Relaxed surfaces of Ti2MnCu (Fm-3m)

Miller indices refer to the conventional cell with roughly a = 6.1 Å. A slab's termination, or an adsorbate's site, needn't be the most stable one. Unless it was free, the lattice is the bulk crystal's, which may come from another functional.

A (110) slab (7 Cu, 7 Mn and 14 Ti atoms), relaxed in r2SCAN:
28
Lattice="4.2474 0 0 0 6.0067 0 0 0 27.4421" pbc="T T F"
Ti 2.124 1.451 7.341
Ti 2.124 4.556 7.341
Cu 0 3.003 7.455
Mn 0 0 7.594
Mn 2.124 3.003 9.422
Cu 2.124 0 9.496
Ti 0 1.482 9.47
Ti 0 4.525 9.47
Mn 0 0 11.631
Ti 2.124 1.508 11.602
Cu 0 3.003 11.588
Ti 2.124 4.498 11.602
Cu 2.124 0 13.721
Ti 0 1.5 13.721
Mn 2.124 3.003 13.721
Ti 0 4.507 13.721
Mn 0 0 15.812
Ti 2.124 1.508 15.84
Ti 2.124 4.498 15.84
Cu 0 3.003 15.854
Cu 2.124 0 17.946
Ti 0 1.482 17.972
Mn 2.124 3.003 18.02
Ti 0 4.525 17.972
Mn 0 0 19.848
Cu 0 3.003 19.987
Ti 2.124 1.451 20.101
Ti 2.124 4.556 20.101

A (111) slab (8 Cu, 8 Mn and 16 Ti atoms), relaxed in r2SCAN:
32
Lattice="4.2474 0 0 0 7.3566 0 0 0 28.5718" pbc="T T F"
Cu 0 2.496 7.607
Ti 2.124 1.055 8.208
Ti 0 5.063 8.235
Mn 2.124 3.677 9.099
Mn 0 0.011 9.197
Ti 2.124 6.103 9.885
Ti 0 2.473 9.962
Cu 2.124 1.208 10.777
Cu 0 4.925 10.796
Ti 0 0.002 11.71
Ti 2.124 3.682 11.666
Mn 0 2.459 12.575
Mn 2.124 6.127 12.57
Ti 2.124 1.226 13.419
Ti 0 4.907 13.423
Cu 0 0.003 14.305
Cu 2.124 3.675 14.267
Ti 2.124 6.128 15.149
Ti 0 2.452 15.153
Mn 2.124 1.219 15.997
Mn 0 4.908 16.002
Ti 2.124 3.677 16.862
Ti 0 7.353 16.906
Cu 0 2.471 17.795
Cu 2.124 6.11 17.776
Ti 2.124 1.205 18.609
Ti 0 4.932 18.686
Mn 2.124 3.668 19.375
Mn 0 0.001 19.473
Ti 2.124 5.971 20.337
Ti 0 2.623 20.364
Cu 2.124 1.182 20.964

A (331) slab (16 Cu, 16 Mn and 32 Ti atoms), relaxed in r2SCAN:
64
Lattice="8.4947 0 0 2.1237 9.2569 0 0 0 25.7242" pbc="T T F"
Cu 4.242 2.716 7.57
Ti 1.923 1.576 7.84
Ti 6.568 1.585 7.84
Mn 4.246 0.129 8.277
Mn 8.488 0.063 8.317
Ti 4.272 7.91 8.36
Ti 8.474 7.896 8.37
Cu 2.105 6.37 8.788
Cu 6.388 6.36 8.787
Ti 8.502 4.733 8.946
Ti 4.239 4.879 8.998
Mn 2.121 3.401 9.485
Mn 6.372 3.403 9.479
Ti 4.247 1.95 9.833
Ti 8.492 1.986 9.829
Cu 2.122 0.491 10.158
Cu 6.371 0.489 10.155
Ti 2.12 8.291 10.445
Ti 6.374 8.302 10.413
Mn 4.25 6.81 10.714
Mn 8.492 6.803 10.705
Ti 2.113 5.342 11.083
Ti 6.381 5.342 11.083
Cu 4.245 3.954 11.442
Cu 8.496 3.957 11.447
Ti 2.122 2.438 11.873
Ti 6.372 2.439 11.87
Mn 4.248 0.951 12.228
Mn 8.494 0.951 12.233
Ti 4.248 8.755 12.538
Ti 8.494 8.75 12.541
Cu 6.369 7.315 12.847
Cu 2.126 7.302 12.877
Ti 4.247 5.862 13.186
Ti 8.496 5.866 13.184
Mn 2.123 4.409 13.496
Mn 6.372 4.408 13.491
Ti 4.249 2.921 13.852
Ti 8.494 2.921 13.854
Cu 2.126 1.405 14.282
Cu 6.37 1.402 14.277
Ti 4.258 0.017 14.642
Ti 8.485 0.017 14.641
Mn 4.245 7.806 15.01
Mn 8.497 7.813 15.019
Ti 2.121 6.314 15.311
Ti 6.375 6.325 15.28
Cu 4.249 4.868 15.566
Cu 8.495 4.871 15.569
Ti 2.124 3.409 15.891
Ti 6.373 3.373 15.895
Mn 4.25 1.958 16.239
Mn 8.494 1.957 16.246
Ti 2.132 0.481 16.727
Ti 6.364 0.626 16.778
Cu 6.389 8.246 16.937
Cu 2.107 8.256 16.938
Mn 2.125 5.23 17.448
Mn 6.378 5.296 17.407
Ti 4.223 6.706 17.364
Ti 8.515 6.721 17.355
Ti 4.448 3.783 17.885
Ti 8.298 3.774 17.885
Cu 2.129 2.643 18.154

A (100) slab (5 Cu, 5 Mn and 10 Ti atoms), relaxed in r2SCAN with the first 8 atoms held:
20
Lattice="4.2474 0 0 0 4.2474 0 0 0 28.215" pbc="T T F"
Mn 0 0 11.855
Cu 2.124 2.124 11.855
Ti 2.124 0 13.357
Ti 0 2.124 13.357
Cu 0 0 14.858
Mn 2.124 2.124 14.858
Ti 2.124 0 16.36
Ti 0 2.124 16.36
Ti 2.124 0 7.439
Ti 0 2.124 7.439
Mn 2.124 2.124 8.747
Cu 0 0 8.858
Ti 2.124 0 10.369
Ti 0 2.124 10.369
Mn 0 0 17.787
Cu 2.124 2.124 17.871
Ti 2.124 0 19.399
Ti 0 2.124 19.399
Mn 2.124 2.124 20.654
Cu 0 0 20.847

A (221) slab (11 Cu, 11 Mn and 22 Ti atoms), relaxed in r2SCAN:
44
Lattice="4.2474 0 0 0 12.7421 0 0 0 25.7122" pbc="T T F"
Ti 2.124 1.725 7.585
Cu 2.124 6.178 8.012
Mn 0 0.196 8.136
Ti 0 4.775 8.314
Ti 2.124 11.503 8.331
Cu 0 10.009 8.862
Mn 2.124 3.508 9.027
Ti 2.124 8.474 9.205
Ti 0 2.143 9.455
Mn 0 7.048 9.753
Cu 2.124 0.744 9.968
Ti 2.124 5.66 10.33
Ti 0 12.075 10.345
Mn 2.124 10.626 10.743
Cu 0 4.265 10.872
Ti 0 9.187 11.234
Ti 2.124 2.837 11.499
Cu 2.124 7.832 11.708
Mn 0 1.405 11.991
Ti 0 6.387 12.308
Ti 2.124 12.74 12.437
Mn 2.124 4.955 12.856
Cu 0 11.326 12.856
Ti 2.124 9.912 13.275
Ti 0 3.524 13.405
Mn 0 8.506 13.721
Cu 2.124 2.079 14.004
Ti 2.124 7.074 14.213
Ti 0 0.723 14.478
Cu 0 5.645 14.84
Mn 2.124 12.026 14.969
Ti 2.124 4.25 15.382
Ti 0 10.577 15.367
Cu 2.124 9.167 15.744
Mn 0 2.862 15.959
Ti 0 7.768 16.257
Ti 2.124 1.437 16.507
Mn 2.124 6.402 16.685
Cu 0 12.644 16.85
Ti 0 5.136 17.399
Ti 2.124 11.15 17.382
Mn 0 9.715 17.576
Cu 2.124 3.732 17.7
Ti 2.124 8.186 18.128
